Relaxed structures from a DFT study of interstitial H near the interface of Si3N4 on the polar faces of GaN

They can include metastable forms and reference structures, such as a clean host or a free molecule. Learned potentials proposed many of the starting structures, and made any amorphous part.

A periodic cell (Ga75H22N146Si50, charge -1), relaxed in r2SCAN:
293
Lattice="11.4786 0 0 -0.4415 11.4701 0 -0.2932 -0.2245 23.9293" pbc="T T T"
H 7.492 10.264 0.057
N 0.05 6.653 0.571
N 7.012 1.982 0.826
N 3.864 2.747 0.811
N 9.238 4.44 0.778
N 6.171 4.981 0.752
N 2.169 8.886 0.848
N 4.3 11.12 0.77
N 1.685 0.473 0.881
N 10.104 1.268 0.907
N 0.812 3.588 0.874
N 3.079 5.798 0.877
N 5.279 8.099 0.897
N 10.529 9.67 0.854
N 8.316 7.376 0.96
N 7.451 10.411 1.054
Ga 6.552 0.279 1.436
Ga 0.363 1.688 1.43
Ga 8.767 2.482 1.362
Ga 5.714 3.183 1.417
Ga 4.785 6.269 1.393
Ga 1.803 7.053 1.376
Ga 10.148 7.867 1.376
Ga 0.837 10.221 1.409
Ga 3.374 0.937 1.456
Ga 2.609 4.103 1.478
Ga 10.999 4.884 1.474
Ga 7.868 5.577 1.493
Ga 3.925 9.363 1.488
Ga 9.248 11.025 1.482
Ga 7.008 8.635 1.583
N 10.118 7.855 3.343
N 6.544 0.204 3.408
N 3.489 0.968 3.414
N 0.392 1.765 3.434
N 8.768 2.543 3.392
N 5.656 3.275 3.383
N 2.589 4.021 3.424
N 10.987 4.842 3.391
N 7.882 5.572 3.413
N 4.83 6.329 3.379
N 1.704 7.104 3.366
N 3.918 9.379 3.413
N 0.821 10.14 3.392
N 9.219 10.918 3.448
N 7.004 8.624 3.489
Ga 1.697 0.467 4.015
Ga 10.099 1.259 4.01
Ga 7.005 2.006 3.994
Ga 3.909 2.75 4.04
Ga 0.827 3.524 4.038
Ga 9.216 4.291 4.027
Ga 6.11 5.042 4.029
Ga 3.041 5.823 3.983
Ga -0.039 6.614 4.038
Ga 8.359 7.354 4.036
Ga 2.13 8.879 4.026
Ga 10.545 9.649 4.028
Ga 5.233 8.093 4.059
Ga 7.451 10.434 4.054
Ga 4.355 11.173 4.054
N 1.698 0.462 5.993
N 10.096 1.238 5.996
N 6.996 1.993 5.967
N 3.903 2.754 5.994
N 0.819 3.53 5.994
N 9.22 4.297 5.979
N 6.116 5.043 5.975
N 3.027 5.816 5.954
N -0.062 6.595 5.986
N 8.346 7.359 5.98
N 5.227 8.104 5.998
N 2.136 8.884 5.98
N 10.54 9.65 5.985
N 7.443 10.422 6.003
N 4.343 11.169 6.005
Ga 6.552 0.217 6.62
Ga 3.451 0.975 6.631
Ga 0.383 1.742 6.633
Ga 8.762 2.503 6.595
Ga 5.671 3.255 6.605
Ga 2.583 4.037 6.614
Ga 10.986 4.803 6.613
Ga 7.883 5.568 6.578
Ga 4.785 6.31 6.603
Ga 1.717 7.095 6.597
Ga 10.105 7.885 6.623
Ga 7.002 8.632 6.591
Ga 3.897 9.382 6.612
Ga 0.818 10.159 6.639
Ga 9.218 10.923 6.619
N 7.872 5.575 8.515
N 1.711 7.093 8.54
N 6.992 8.631 8.534
N 6.539 0.2 8.58
N 3.446 0.975 8.587
N 0.388 1.736 8.612
N 8.752 2.505 8.554
N 5.661 3.247 8.556
N 2.576 4.027 8.573
N 10.99 4.799 8.565
N 4.783 6.296 8.552
N 10.103 7.908 8.571
N 3.889 9.365 8.553
N 0.816 10.154 8.61
N 9.21 10.913 8.585
Ga 9.198 4.309 9.129
Ga -0.059 6.608 9.147
Ga 8.328 7.36 9.132
Ga 5.229 8.09 9.139
Ga 10.083 1.233 9.194
Ga 6.986 1.986 9.19
Ga 3.894 2.757 9.223
Ga 0.83 3.521 9.249
Ga 6.122 5.025 9.159
Ga 3.008 5.809 9.2
Ga 2.132 8.861 9.219
Ga 7.439 10.403 9.191
Ga 4.311 11.147 9.183
Ga 1.705 0.452 9.285
Ga 10.541 9.685 9.289
N 8.332 7.378 11.046
N 10.055 1.245 11.134
N 9.185 4.346 11.052
N 6.131 4.988 11.108
N 2.992 5.81 11.143
N -0.077 6.638 11.065
N 5.238 8.053 11.071
N 4.265 11.096 11.118
N 6.981 1.963 11.157
N 3.888 2.761 11.175
N 0.818 3.533 11.249
N 2.138 8.826 11.168
N 7.419 10.396 11.159
N 1.71 0.435 11.264
N 10.545 9.744 11.321
Ga 6.466 0.158 11.712
Ga 8.763 2.566 11.679
Ga 10.945 4.87 11.654
Ga 7.858 5.623 11.718
Ga 4.787 6.259 11.69
Ga 10.076 7.902 11.74
Ga 6.988 8.591 11.702
Ga 3.919 9.284 11.74
Ga 0.341 1.712 11.848
Ga 5.66 3.221 11.77
Ga 1.655 7.051 11.814
Ga 3.479 0.968 11.869
Ga 2.597 4.059 11.915
Ga 9.117 11.002 11.863
Ga 0.924 10.105 11.983
H 3.743 1.127 13.442
H 0.189 1.512 13.383
N 6.097 0.006 13.546
N 8.925 2.947 13.527
N 10.763 5.197 13.585
N 8.054 5.76 13.639
N 5.011 6.109 13.577
N 9.959 7.816 13.635
N 6.968 8.282 13.589
N 1.358 7.12 13.736
N 4.047 8.672 13.717
N 2.955 4.295 13.779
N 9.01 -0.018 13.907
N 5.585 3.142 13.863
N 1.593 9.808 13.888
H -0.032 4.54 13.993
H 6.559 3.398 14.07
Si 9.128 4.558 14.08
H 4.236 9.609 14.107
Si 8.368 7.403 14.154
Si 5.478 7.614 14.18
Si 4.558 4.663 14.334
Si -0.262 6.833 14.274
H 0.477 2.66 14.399
Si 2.366 8.323 14.444
H 9.324 10.954 14.444
Si 5.615 1.342 14.573
Si 6.954 11.161 14.611
Si 8.838 1.7 14.674
N 0.571 3.393 15.107
Si 2.179 3.928 15.244
Si 0.911 10.567 15.18
N 7.27 1.366 15.278
N 1.551 0.773 15.447
N 10.672 10.61 15.537
N 9.194 4.277 15.745
N 10.135 1.816 15.825
N 3.378 2.751 15.811
N 4.658 0.482 15.886
N 5.649 7.647 15.89
N 8.408 7.799 15.866
N 6.574 10.155 15.914
N 11.015 6.76 16.02
Si 10.642 3.441 16.129
N 4.703 4.866 16.059
N 2.77 8.038 16.116
Si -0.081 0.758 16.165
Si 3.024 1.19 16.241
H 9.014 5.048 16.377
N 1.937 5.285 16.36
Si 6.996 8.56 16.448
N 1.23 9.954 16.807
Si 4.542 3.379 16.943
Si 9.699 7.483 16.944
Si 4.324 7.944 16.865
Si 5.239 10.852 16.883
H 6.46 2.123 17.096
Si 0.487 5.775 17.134
Si 3.428 5.427 17.172
Si -0.428 10.111 17.165
N 4.186 9.593 17.479
N -0.365 4.223 17.552
Si 2.46 9.158 17.571
N 5.71 2.421 17.724
N -0.122 0.239 17.847
N 2.581 1.366 17.89
N 10.209 8.888 17.889
H 6.735 5.826 17.976
N 6.758 0.108 18.142
H 8.92 2.163 18.07
N 3.48 4.021 18.13
N 3.962 6.76 18.069
N 9.264 6.331 18.155
N 7.027 8.749 18.153
H 2.007 0.638 18.287
N 0.502 6.794 18.561
N 9.68 2.189 18.745
Si 2.741 2.747 18.904
Si 7.308 10.361 18.852
Si 10.102 3.891 18.953
Si 7.803 5.784 18.986
Si 5.737 1.243 19.079
Si 10.371 0.693 19.164
N 2.025 8.904 19.312
Si 10.486 6.487 19.379
N 8.938 10.717 19.394
N 8.415 4.255 19.46
Si 10.053 9.319 19.597
Si 6.478 8.107 19.739
Si 4.15 6.351 19.805
N 4.913 -0.117 19.927
Si 1.482 7.341 19.926
N 4.03 2.28 19.967
N 1.446 3.114 19.969
N 10.95 4.946 20.046
N 5.193 5.076 20.095
N 2.445 5.958 20.24
N 4.834 7.981 20.244
N 7.452 6.839 20.324
N 9.852 7.796 20.302
N 6.639 9.756 20.314
N 6.431 2.342 20.432
N 2.122 0.395 20.481
N -0.096 9.978 20.549
Si 1.153 4.72 20.614
Si 1.665 10.128 20.568
Si 4.962 3.563 20.652
Si 3.767 0.764 20.775
N 10.935 1.162 20.794
Si 7.941 3.211 20.765
Si 4.738 9.726 20.797
Si 1.112 1.694 20.98
H -0.486 10.766 21.072
H 6.349 1.761 21.28
Si 8.666 7.391 21.495
N 0.635 7.435 21.573
H 0.06 8.275 21.557
Si 9.5 1.712 21.7
N 3.077 9.911 21.675
Si 7.245 10.124 21.912
N 8.397 0.302 22.14
N 7.491 4.075 22.264
N 0.792 4.866 22.332
N 8.174 8.766 22.338
N 4.106 0.971 22.436
N 4.616 3.622 22.356
N 9.547 6.055 22.399
N 5.496 10.161 22.384
N 1.692 2.323 22.504
H 5.764 6.08 22.523
N 10.212 3.082 22.602
Si -0.16 6.266 22.678
H 7.785 0.737 22.844
Si 5.916 4.666 22.915
Si 4.026 10.842 22.949
Si 3.468 2.441 23.017
Si 9.046 4.418 22.96
Si 0.429 3.37 23.084
H 5.043 7.944 23.808
H 1.92 8.666 23.754
H 10.122 9.489 23.767
H 7.964 7.302 23.878

A periodic cell (Ga75H22N146Si50, charge +1), relaxed in r2SCAN:
293
Lattice="11.4786 0 0 -0.4415 11.4701 0 -0.2932 -0.2245 23.9293" pbc="T T T"
H 7.252 10.266 0.023
N 10.158 1.23 0.445
N 0.029 6.626 0.54
N 9.176 4.402 0.688
N 1.686 0.43 0.831
N 6.998 1.956 0.766
N 3.838 2.708 0.849
N 0.761 3.566 0.84
N 6.126 4.975 0.774
N 2.166 8.854 0.831
N 10.539 9.633 0.782
N 4.299 11.091 0.782
N 3.057 5.773 0.853
N 8.302 7.353 0.927
N 5.264 8.075 0.898
N 7.419 10.398 1.009
Ga 8.738 2.498 1.268
Ga 9.236 10.965 1.327
Ga 0.405 1.675 1.367
Ga 5.697 3.157 1.419
Ga 10.949 4.873 1.427
Ga 4.742 6.264 1.431
Ga 1.784 7.026 1.368
Ga 10.133 7.84 1.354
Ga 0.842 10.181 1.391
Ga 6.53 0.267 1.454
Ga 3.365 0.894 1.473
Ga 2.582 4.089 1.477
Ga 7.846 5.563 1.471
Ga 3.915 9.334 1.497
Ga 6.997 8.609 1.57
N 0.356 1.739 3.337
N 8.793 2.502 3.27
N 10.966 4.83 3.341
N 1.693 7.087 3.349
N 10.105 7.845 3.311
N 9.22 10.936 3.298
N 6.533 0.196 3.398
N 3.472 0.945 3.411
N 5.657 3.254 3.368
N 2.57 4.001 3.411
N 7.873 5.548 3.383
N 4.812 6.314 3.39
N 3.909 9.362 3.412
N 0.815 10.123 3.36
N 7.001 8.611 3.468
Ga 1.679 0.447 3.999
Ga 10.092 1.235 3.997
Ga 7.012 1.992 3.974
Ga 3.901 2.732 4.035
Ga 0.802 3.507 4.004
Ga 9.21 4.266 3.989
Ga 6.101 5.027 4.027
Ga 3.021 5.806 3.995
Ga -0.052 6.601 4.02
Ga 8.352 7.334 4.024
Ga 2.12 8.86 4.025
Ga 10.532 9.645 3.981
Ga 7.456 10.425 4.013
Ga 5.228 8.082 4.065
Ga 4.344 11.154 4.062
N 7.007 1.986 5.936
N 9.215 4.273 5.935
N 10.529 9.647 5.937
N 1.687 0.456 5.965
N 10.093 1.223 5.956
N 3.902 2.742 5.98
N 0.809 3.509 5.955
N 6.114 5.03 5.963
N 3.021 5.804 5.952
N -0.066 6.582 5.963
N 8.343 7.343 5.96
N 5.226 8.094 5.994
N 2.129 8.875 5.97
N 7.454 10.414 5.96
N 4.343 11.159 6.001
Ga 6.559 0.207 6.605
Ga 3.446 0.965 6.626
Ga 0.379 1.731 6.629
Ga 8.764 2.491 6.592
Ga 5.673 3.243 6.599
Ga 2.576 4.022 6.605
Ga 10.98 4.788 6.595
Ga 7.884 5.552 6.568
Ga 4.784 6.298 6.605
Ga 1.711 7.085 6.598
Ga 10.103 7.877 6.605
Ga 7.004 8.624 6.581
Ga 3.894 9.37 6.616
Ga 0.809 10.15 6.625
Ga 9.216 10.911 6.613
N 8.76 2.497 8.541
N 5.668 3.237 8.547
N 10.993 4.79 8.545
N 7.881 5.566 8.503
N 4.789 6.288 8.549
N 1.718 7.089 8.538
N 6.997 8.627 8.522
N 6.548 0.194 8.564
N 3.446 0.967 8.58
N 0.39 1.728 8.6
N 2.578 4.018 8.561
N 10.11 7.905 8.552
N 3.892 9.357 8.554
N 0.818 10.15 8.595
N 9.215 10.91 8.572
Ga 9.206 4.301 9.131
Ga -0.054 6.601 9.14
Ga 8.335 7.355 9.122
Ga 5.235 8.083 9.142
Ga 10.087 1.228 9.198
Ga 6.994 1.979 9.191
Ga 3.898 2.751 9.219
Ga 0.834 3.514 9.244
Ga 6.129 5.018 9.158
Ga 3.014 5.8 9.2
Ga 2.134 8.86 9.223
Ga 7.445 10.397 9.188
Ga 4.318 11.142 9.178
Ga 1.708 0.444 9.287
Ga 10.547 9.68 9.283
N 8.346 7.378 11.037
N 10.066 1.244 11.138
N 9.199 4.341 11.055
N 6.143 4.986 11.109
N 3.006 5.802 11.146
N -0.058 6.636 11.059
N 5.247 8.048 11.078
N 4.278 11.095 11.115
N 6.995 1.96 11.16
N 3.898 2.758 11.175
N 0.829 3.528 11.242
N 2.146 8.833 11.181
N 7.431 10.395 11.157
N 1.721 0.431 11.273
N 10.556 9.744 11.317
Ga 6.478 0.155 11.713
Ga 8.775 2.565 11.698
Ga 10.962 4.869 11.651
Ga 7.872 5.624 11.714
Ga 4.798 6.252 11.702
Ga 10.094 7.899 11.729
Ga 7 8.589 11.702
Ga 3.933 9.283 11.746
Ga 5.671 3.22 11.771
Ga 1.677 7.051 11.813
Ga 3.495 0.967 11.865
Ga 0.352 1.713 11.856
Ga 2.604 4.053 11.921
Ga 9.129 11 11.862
Ga 0.929 10.106 12.005
H 0.205 1.524 13.394
N 6.103 -0.012 13.548
H 3.795 1.131 13.452
N 8.944 2.95 13.552
N 10.795 5.2 13.586
N 8.082 5.777 13.633
N 5.013 6.1 13.601
N 10 7.821 13.63
N 6.985 8.284 13.595
N 1.406 7.121 13.738
N 4.059 8.677 13.744
N 2.955 4.266 13.8
N 9.024 -0.006 13.935
N 5.583 3.134 13.867
H -0.012 4.536 13.999
N 1.568 9.812 13.961
H 6.555 3.383 14.086
Si 9.15 4.573 14.078
Si 8.403 7.419 14.143
H 4.265 9.617 14.118
Si 5.497 7.607 14.188
Si 4.561 4.645 14.349
Si -0.214 6.836 14.258
H 0.445 2.658 14.444
Si 2.384 8.332 14.475
H 9.322 10.964 14.48
Si 5.595 1.326 14.561
Si 6.96 11.17 14.615
Si 8.83 1.711 14.708
N 0.552 3.39 15.153
Si 0.892 10.592 15.25
N 7.25 1.37 15.283
Si 2.174 3.898 15.262
N 1.518 0.801 15.503
N 9.204 4.33 15.748
N 10.668 10.641 15.681
N 4.658 0.46 15.909
N 10.088 1.834 15.914
N 3.37 2.733 15.858
N 5.694 7.641 15.904
N 8.473 7.856 15.856
N 6.591 10.165 15.926
N -0.378 6.791 16.013
N 4.713 4.828 16.088
Si 10.611 3.456 16.166
N 2.8 8.034 16.171
Si -0.108 0.804 16.274
Si 3.018 1.167 16.272
H 9.061 5.131 16.348
N 1.951 5.246 16.397
Si 7.04 8.578 16.434
Si 9.817 7.591 16.887
Si 4.374 7.925 16.89
N 1.288 10.029 16.9
Si 5.264 10.847 16.895
Si 4.539 3.343 16.979
H 6.449 2.096 17.109
Si 0.5 5.748 17.149
Si 3.445 5.39 17.192
Si -0.364 10.2 17.3
N 4.246 9.569 17.532
N 11.07 4.2 17.613
Si 2.507 9.16 17.597
N 5.712 2.39 17.76
H 6.817 6.055 17.8
N 2.595 1.334 17.925
N 10.302 8.918 17.944
N -0.149 0.318 18.006
N 9.415 6.436 18.078
N 4.066 6.692 18.095
N 6.83 0.107 18.167
N 3.499 4.003 18.204
N 7.086 8.754 18.154
H 2.023 0.605 18.324
H 8.772 2.126 18.567
N 0.61 6.736 18.595
Si 7.938 6.004 18.75
Si 2.683 2.716 18.921
Si 7.359 10.352 18.877
Si 10.05 3.881 19.042
Si 5.837 1.227 19.107
N 9.62 2.2 19.126
N 8.335 4.432 19.312
N 2.108 8.845 19.34
Si 10.354 0.683 19.415
Si 10.571 6.504 19.375
N 8.963 10.672 19.513
Si 10.101 9.292 19.643
Si 6.502 8.111 19.715
Si 4.255 6.288 19.805
Si 1.601 7.266 19.945
N 4.977 -0.091 19.964
N 3.904 2.256 20.047
N 1.346 3.022 19.985
N 5.431 4.876 20.145
N 10.922 4.959 20.074
N 7.488 6.824 20.236
N 2.571 5.859 20.279
N 9.887 7.764 20.315
N 4.895 7.904 20.28
N 6.632 9.741 20.317
N 6.445 2.461 20.423
Si 7.099 4.182 20.443
N 2.14 0.321 20.511
Si 1.123 4.647 20.614
N -0.035 9.886 20.599
Si 1.708 10.059 20.582
Si 3.772 0.716 20.803
Si 4.842 3.399 20.777
Si 4.774 9.709 20.816
N 10.978 0.94 21.131
Si 1.122 1.592 21.06
H -0.397 10.694 21.121
H 6.813 1.969 21.239
Si 8.691 7.356 21.47
H 0.155 8.224 21.52
N 0.696 7.359 21.558
N 3.132 9.88 21.677
Si 7.25 10.078 21.916
N 8.341 0.292 22.181
N 7.349 4.297 22.179
N 0.774 4.823 22.32
N 8.184 8.724 22.314
N 4.492 3.636 22.418
N 9.54 6.013 22.359
N 5.522 10.136 22.407
N 4.094 0.945 22.468
Si 9.809 1.256 22.516
N 1.671 2.289 22.545
N 10.12 3.032 22.525
H 5.474 6.107 22.553
Si -0.164 6.231 22.656
H 7.649 0.693 22.834
Si 8.972 4.39 22.85
Si 5.77 4.724 22.972
Si 4.047 10.821 22.97
Si 3.407 2.386 23.07
Si 0.38 3.351 23.052
H 1.93 8.628 23.738
H 10.181 9.397 23.69
H 7.952 7.284 23.847
H 5.009 7.903 23.807

A periodic cell (Ga75H22N146Si50, charge +1), relaxed in r2SCAN:
293
Lattice="11.4786 0 0 -0.4415 11.4701 0 -0.2932 -0.2245 23.9293" pbc="T T T"
H 7.216 10.286 0.012
N 10.145 1.217 0.425
N 0.027 6.626 0.544
N 9.177 4.4 0.684
N 1.679 0.424 0.821
N 6.971 1.967 0.801
N 3.825 2.711 0.838
N 0.75 3.56 0.831
N 6.126 4.98 0.759
N 2.158 8.852 0.821
N 10.531 9.63 0.775
N 4.291 11.088 0.778
N 3.05 5.772 0.854
N 8.298 7.351 0.92
N 5.256 8.079 0.885
N 7.406 10.403 0.997
Ga 0.403 1.669 1.349
Ga 8.813 2.512 1.258
Ga 10.13 7.835 1.348
Ga 9.228 10.957 1.316
Ga 5.617 3.23 1.441
Ga 10.953 4.882 1.418
Ga 4.737 6.27 1.414
Ga 1.777 7.026 1.364
Ga 0.833 10.176 1.381
Ga 6.488 0.198 1.477
Ga 3.354 0.896 1.458
Ga 2.561 4.09 1.465
Ga 7.841 5.562 1.463
Ga 3.9 9.326 1.49
Ga 6.992 8.603 1.555
N 8.772 2.494 3.235
N 0.343 1.738 3.323
N 10.958 4.827 3.334
N 1.685 7.086 3.346
N 10.098 7.843 3.305
N 9.209 10.933 3.288
N 6.524 0.207 3.39
N 3.463 0.945 3.4
N 5.653 3.25 3.36
N 2.563 3.999 3.402
N 7.866 5.547 3.376
N 4.807 6.312 3.378
N 3.902 9.363 3.405
N 0.807 10.121 3.352
N 6.993 8.612 3.455
Ga 1.668 0.445 3.991
Ga 10.084 1.228 3.987
Ga 7.004 1.994 3.988
Ga 3.884 2.729 4.035
Ga 0.794 3.504 3.999
Ga 9.202 4.267 3.978
Ga 6.096 5.035 4.026
Ga 3.015 5.805 3.988
Ga -0.059 6.599 4.017
Ga 8.345 7.335 4.019
Ga 2.111 8.858 4.022
Ga 10.525 9.641 3.976
Ga 7.452 10.421 4.01
Ga 5.22 8.08 4.059
Ga 4.326 11.153 4.061
N 10.082 1.223 5.943
N 7 1.985 5.932
N 0.802 3.506 5.948
N 9.206 4.267 5.922
N 3.014 5.802 5.945
N 10.52 9.646 5.93
N 1.679 0.455 5.956
N 3.896 2.74 5.974
N 6.107 5.028 5.957
N -0.074 6.58 5.958
N 8.335 7.341 5.953
N 5.219 8.093 5.987
N 2.122 8.874 5.965
N 7.444 10.414 5.952
N 4.337 11.158 5.994
Ga 6.551 0.203 6.608
Ga 3.437 0.963 6.626
Ga 0.371 1.729 6.625
Ga 8.759 2.49 6.593
Ga 5.664 3.243 6.602
Ga 2.568 4.022 6.604
Ga 10.973 4.785 6.591
Ga 7.878 5.55 6.565
Ga 4.775 6.298 6.604
Ga 1.704 7.083 6.596
Ga 10.096 7.876 6.603
Ga 6.996 8.621 6.58
Ga 3.886 9.367 6.615
Ga 0.801 10.148 6.624
Ga 9.209 10.909 6.611
N 8.753 2.495 8.537
N 5.661 3.235 8.544
N 10.986 4.788 8.538
N 7.875 5.563 8.496
N 4.783 6.286 8.545
N 1.712 7.086 8.533
N 10.104 7.903 8.547
N 6.991 8.626 8.518
N 3.886 9.355 8.549
N 6.542 0.193 8.56
N 3.439 0.965 8.574
N 0.382 1.726 8.592
N 2.571 4.016 8.556
N 0.811 10.147 8.589
N 9.209 10.908 8.565
Ga 9.2 4.3 9.132
Ga -0.06 6.599 9.14
Ga 8.329 7.352 9.123
Ga 5.229 8.081 9.143
Ga 10.081 1.225 9.199
Ga 6.988 1.977 9.194
Ga 3.89 2.748 9.221
Ga 0.827 3.512 9.244
Ga 6.124 5.016 9.161
Ga 3.007 5.798 9.202
Ga 2.128 8.857 9.225
Ga 7.439 10.395 9.191
Ga 4.311 11.139 9.181
Ga 1.7 0.44 9.286
Ga 10.54 9.678 9.286
N 8.341 7.375 11.035
N 10.06 1.242 11.136
N 9.194 4.339 11.052
N 6.138 4.983 11.108
N 3.001 5.8 11.144
N -0.063 6.633 11.057
N 5.242 8.046 11.076
N 4.273 11.092 11.113
N 6.989 1.959 11.157
N 3.892 2.755 11.172
N 0.824 3.526 11.238
N 2.142 8.83 11.178
N 7.426 10.393 11.156
N 1.713 0.427 11.264
N 10.55 9.741 11.315
Ga 6.472 0.153 11.716
Ga 8.77 2.563 11.7
Ga 10.957 4.866 11.655
Ga 7.867 5.622 11.718
Ga 4.793 6.251 11.705
Ga 10.089 7.896 11.733
Ga 6.995 8.586 11.704
Ga 5.664 3.216 11.776
Ga 1.672 7.049 11.817
Ga 3.928 9.281 11.752
Ga 3.485 0.963 11.868
Ga 0.347 1.71 11.855
Ga 2.6 4.051 11.926
Ga 9.124 10.999 11.87
Ga 0.925 10.102 12.009
H 3.752 1.115 13.447
H 0.206 1.519 13.392
N 6.103 -0.008 13.548
N 8.944 2.948 13.551
N 10.792 5.197 13.587
N 8.079 5.774 13.633
N 5.012 6.099 13.6
N 9.997 7.818 13.631
N 6.983 8.281 13.594
N 1.402 7.121 13.741
N 4.058 8.677 13.743
N 2.951 4.271 13.8
N 9.026 -0.011 13.932
N 5.579 3.13 13.865
H -0.015 4.533 14.003
N 1.568 9.81 13.956
H 6.552 3.38 14.084
Si 9.148 4.57 14.082
Si 8.4 7.417 14.149
H 4.262 9.615 14.123
Si 5.495 7.606 14.194
Si -0.219 6.833 14.265
Si 4.557 4.646 14.354
H 0.446 2.659 14.453
Si 2.383 8.331 14.48
H 9.325 10.961 14.48
Si 5.603 1.325 14.576
Si 6.961 11.166 14.616
Si 8.835 1.709 14.71
N 0.551 3.395 15.156
Si 0.897 10.595 15.247
N 7.258 1.366 15.282
Si 2.175 3.901 15.267
N 1.524 0.803 15.503
N 10.672 10.642 15.673
N 9.201 4.325 15.75
N 4.658 0.456 15.906
N 10.095 1.832 15.912
N 3.37 2.735 15.852
N 5.694 7.641 15.906
N 8.469 7.852 15.858
N 6.591 10.166 15.928
N -0.387 6.783 16.017
N 4.713 4.83 16.086
Si 10.612 3.457 16.173
N 2.805 8.035 16.172
Si -0.1 0.803 16.274
Si 3.023 1.172 16.278
H 9.04 5.116 16.359
N 1.954 5.248 16.402
Si 7.039 8.58 16.44
Si 9.806 7.579 16.897
Si 4.377 7.922 16.9
N 1.291 10.026 16.892
Si 5.27 10.856 16.912
Si 4.543 3.34 16.979
H 6.429 2.061 17.068
Si 3.451 5.39 17.2
Si 0.502 5.747 17.154
Si -0.362 10.194 17.292
N 4.25 9.572 17.533
N 11.071 4.205 17.617
Si 2.512 9.164 17.597
N 5.704 2.364 17.726
N 2.599 1.345 17.929
H 6.804 6.047 17.857
N 10.309 8.91 17.938
N -0.138 0.314 17.999
N 9.396 6.434 18.096
N 4.068 6.692 18.104
N 6.853 0.113 18.17
N 3.507 4.001 18.203
N 7.088 8.759 18.156
H 2.038 0.61 18.333
H 8.783 2.128 18.569
N 0.607 6.739 18.596
Si 7.927 5.994 18.805
Si 2.678 2.728 18.93
Si 7.375 10.354 18.873
Si 5.912 1.265 19.139
N 9.634 2.199 19.123
Si 10.061 3.883 19.052
N 8.354 4.425 19.343
N 2.109 8.848 19.337
Si 10.367 0.681 19.406
Si 10.567 6.509 19.377
N 8.982 10.669 19.488
Si 10.112 9.295 19.637
Si 6.505 8.125 19.721
Si 4.277 6.271 19.821
Si 1.608 7.266 19.942
N 4.982 -0.073 19.957
N 1.309 3.029 19.965
N 3.821 2.293 20.12
N 10.925 4.972 20.083
N 5.437 4.887 20.18
N 2.57 5.858 20.279
N 7.499 6.864 20.264
N 9.902 7.773 20.324
N 4.897 7.918 20.277
N 6.641 9.758 20.319
N 6.416 2.446 20.392
Si 7.116 4.03 20.435
N 2.148 0.317 20.517
Si 1.127 4.654 20.608
N -0.03 9.891 20.596
Si 1.712 10.061 20.579
Si 3.781 0.735 20.796
Si 4.901 3.355 20.762
Si 4.778 9.726 20.798
Si 1.134 1.6 21.045
N 10.993 0.949 21.126
H -0.391 10.701 21.116
Si 8.695 7.389 21.476
H 0.164 8.232 21.524
N 0.705 7.368 21.568
H 7.632 0.936 21.67
N 3.131 9.869 21.679
Si 7.251 10.103 21.92
N 8.344 0.325 22.092
N 7.358 4.282 22.186
N 0.773 4.829 22.322
N 8.211 8.77 22.335
N 4.527 3.622 22.425
N 9.541 6.033 22.37
N 5.522 10.139 22.408
N 4.095 0.939 22.48
Si 9.796 1.27 22.474
N 1.675 2.299 22.537
N 10.113 3.038 22.518
H 5.494 6.134 22.564
Si -0.162 6.238 22.646
Si 8.969 4.404 22.832
Si 5.78 4.735 22.933
Si 4.035 10.809 22.95
Si 3.414 2.401 23.042
Si 0.379 3.353 23.037
H 6.603 1.694 23.711
H 1.921 8.622 23.728
H 10.164 9.387 23.683
H 7.952 7.277 23.839
H 4.999 7.91 23.794
